Relaxed surfaces of Mn3FeCo4Bi2 (I4/mmm)

Miller indices refer to the conventional cell with roughly a = 4.1 Å, c = 18.0 Å. A slab's termination, or an adsorbate's site, needn't be the most stable one. Unless it was free, the lattice is the bulk crystal's, which may come from another functional.

A (001) slab (4 Bi, 8 Co, 2 Fe and 6 Mn atoms, net moment 40.3 μB), relaxed in r2SCAN:
20
Lattice="4.1283 0 0 0 4.1283 0 0 0 29.9634" pbc="T T F"
Bi 0 0 7.191
Mn 2.064 2.064 7.644
Co 2.064 0 9.053
Co 0 2.064 9.053
Mn 0 0 10.426
Fe 2.064 2.064 10.44
Co 2.064 0 11.814
Co 0 2.064 11.814
Mn 2.064 2.064 13.258
Bi 0 0 13.645
Bi 2.064 2.064 16.318
Mn 0 0 16.706
Co 2.064 0 18.15
Co 0 2.064 18.15
Fe 0 0 19.524
Mn 2.064 2.064 19.537
Co 2.064 0 20.91
Co 0 2.064 20.91
Mn 0 0 22.319
Bi 2.064 2.064 22.772
